Relaxed structures: Fm-3m Ag(111) on P-3m1 Ge2Sb2Te5(0001)

9 cells of Ag(111) on 4 of Ge2Sb2Te5(0001), with [01-1] along [11-20]; the film is strained by −2.0% and −2.0% in the plane and +1.8% along its normal. The learned potential PET-MAD placed the film on the substrate, for up to three pairs of terminations. DFT then relaxed up to 6 Å on each side of the interface, with the rest of the substrate held and the rest of the film rigid, and the same atoms of each slab alone.

The interface (Ag45Ge16Sb16Te40), relaxed in r2SCAN+rVV10:
117
Lattice="8.4865 0 0 -4.2433 7.3495 0 0 0 57.6" pbc="T T F"
Te 2.125 1.227 6.932
Te 6.368 1.227 6.932
Te 0.003 4.902 6.932
Te 4.247 4.902 6.932
Sb 0.006 0.004 8.638
Sb 4.249 0.004 8.638
Sb -2.116 3.679 8.638
Sb 2.127 3.679 8.638
Te 0.002 2.452 10.653
Te 4.245 2.452 10.653
Te -2.12 6.127 10.653
Te 2.124 6.127 10.653
Ge 2.122 1.225 12.313
Ge 6.365 1.225 12.313
Ge 0 4.9 12.313
Ge 4.243 4.9 12.313
Te 0 0 14.032
Te 4.243 0 14.032
Te -2.122 3.675 14.032
Te 2.122 3.675 14.032
Ge 0 2.45 15.751
Ge 4.243 2.45 15.751
Ge -2.122 6.125 15.751
Ge 2.122 6.125 15.751
Te 2.122 1.225 17.41
Te 6.365 1.225 17.41
Te 0 4.9 17.41
Te 4.243 4.9 17.41
Sb 0 0 19.439
Sb 4.243 0 19.439
Sb -2.122 3.675 19.439
Sb 2.122 3.675 19.439
Te 0 2.45 21.142
Te 4.243 2.45 21.142
Te -2.122 6.125 21.142
Te 2.122 6.125 21.142
Te 2.122 1.225 24.252
Te 6.365 1.225 24.252
Te 0 4.9 24.252
Te 4.243 4.9 24.252
Sb 0 0 25.955
Sb 4.243 0 25.955
Sb -2.122 3.675 25.955
Sb 2.122 3.675 25.955
Te 0 2.45 27.984
Te 4.243 2.45 27.984
Te -2.122 6.125 27.984
Te 2.122 6.125 27.984
Ge 2.122 1.225 29.643
Ge 6.365 1.225 29.643
Ge 0 4.9 29.643
Ge 4.243 4.9 29.643
Te 0 0 31.362
Te 4.243 0 31.362
Te -2.122 3.675 31.362
Te 2.122 3.675 31.362
Ge 0 2.45 33.081
Ge 4.243 2.45 33.081
Ge -2.122 6.125 33.081
Ge 2.122 6.125 33.081
Te 4.253 4.89 34.723
Te 2.13 1.219 34.764
Te 6.375 1.217 34.769
Te 0.011 4.892 34.767
Sb 2.113 3.689 36.719
Sb 6.333 3.688 36.731
Sb 4.22 7.341 36.732
Sb 4.223 0.011 36.828
Te 0.012 2.438 38.424
Te 4.255 2.443 38.589
Te -2.105 6.109 38.59
Te 2.126 6.108 38.583
Ag -0.037 7.244 41.148
Ag -0.034 2.345 41.209
Ag 2.784 2.341 41.165
Ag 5.636 2.341 41.174
Ag -1.444 4.785 41.164
Ag 1.375 4.789 41.162
Ag 4.21 4.792 41.155
Ag -2.87 7.255 41.175
Ag 2.799 7.254 41.181
Ag 2.804 0.705 43.547
Ag 5.628 0.704 43.548
Ag -0.026 5.607 43.543
Ag -0.025 0.7 43.555
Ag -1.446 3.159 43.552
Ag 1.395 3.158 43.551
Ag 4.217 3.157 43.557
Ag -2.857 5.602 43.555
Ag 2.806 5.601 43.557
Ag 1.419 1.503 45.923
Ag 4.248 1.503 45.923
Ag 7.077 1.503 45.923
Ag 0.005 3.953 45.923
Ag 2.834 3.953 45.923
Ag 5.663 3.953 45.923
Ag -1.409 6.403 45.923
Ag 1.419 6.403 45.923
Ag 4.248 6.403 45.923
Ag 0.01 2.318 48.312
Ag 2.839 2.318 48.312
Ag 5.668 2.318 48.312
Ag -1.405 4.768 48.312
Ag 1.424 4.768 48.312
Ag 4.253 4.768 48.312
Ag -2.819 7.218 48.312
Ag 0.01 7.218 48.312
Ag 2.839 7.218 48.312
Ag 0.008 0.687 50.716
Ag 2.836 0.687 50.716
Ag 5.665 0.687 50.716
Ag -1.407 3.137 50.716
Ag 1.422 3.137 50.716
Ag 4.251 3.137 50.716
Ag -2.821 5.587 50.716
Ag 0.007 5.587 50.716
Ag 2.836 5.587 50.716

The strained slab of Fm-3m Ag(111) alone (Ag45), relaxed in r2SCAN+rVV10:
45
Lattice="8.4865 0 0 -4.2433 7.3495 0 0 0 23.04" pbc="T T F"
Ag -0.029 2.328 6.729
Ag 2.799 2.33 6.726
Ag 5.628 2.329 6.726
Ag -1.445 4.778 6.726
Ag 1.385 4.779 6.728
Ag 4.213 4.779 6.726
Ag -2.856 7.228 6.728
Ag -0.03 7.229 6.726
Ag 2.8 7.228 6.731
Ag -0.026 0.696 9.138
Ag 2.803 0.695 9.137
Ag 5.632 0.694 9.134
Ag -1.441 3.147 9.136
Ag 1.39 3.145 9.137
Ag 4.218 3.145 9.136
Ag -2.857 5.596 9.138
Ag -0.028 5.595 9.136
Ag 2.802 5.594 9.137
Ag 1.386 1.516 11.522
Ag 4.215 1.516 11.522
Ag 7.044 1.516 11.522
Ag -0.029 3.966 11.522
Ag 2.8 3.966 11.522
Ag 5.629 3.966 11.522
Ag -1.443 6.415 11.522
Ag 1.386 6.415 11.522
Ag 4.215 6.415 11.522
Ag -0.024 2.331 13.911
Ag 2.805 2.331 13.911
Ag 5.634 2.331 13.911
Ag -1.438 4.781 13.911
Ag 1.391 4.781 13.911
Ag 4.22 4.781 13.911
Ag -2.853 7.231 13.911
Ag -0.024 7.231 13.911
Ag 2.805 7.231 13.911
Ag -0.026 0.699 16.314
Ag 2.803 0.699 16.314
Ag 5.632 0.699 16.314
Ag -1.441 3.149 16.314
Ag 1.388 3.149 16.314
Ag 4.217 3.149 16.314
Ag -2.855 5.599 16.314
Ag -0.026 5.599 16.314
Ag 2.803 5.599 16.314
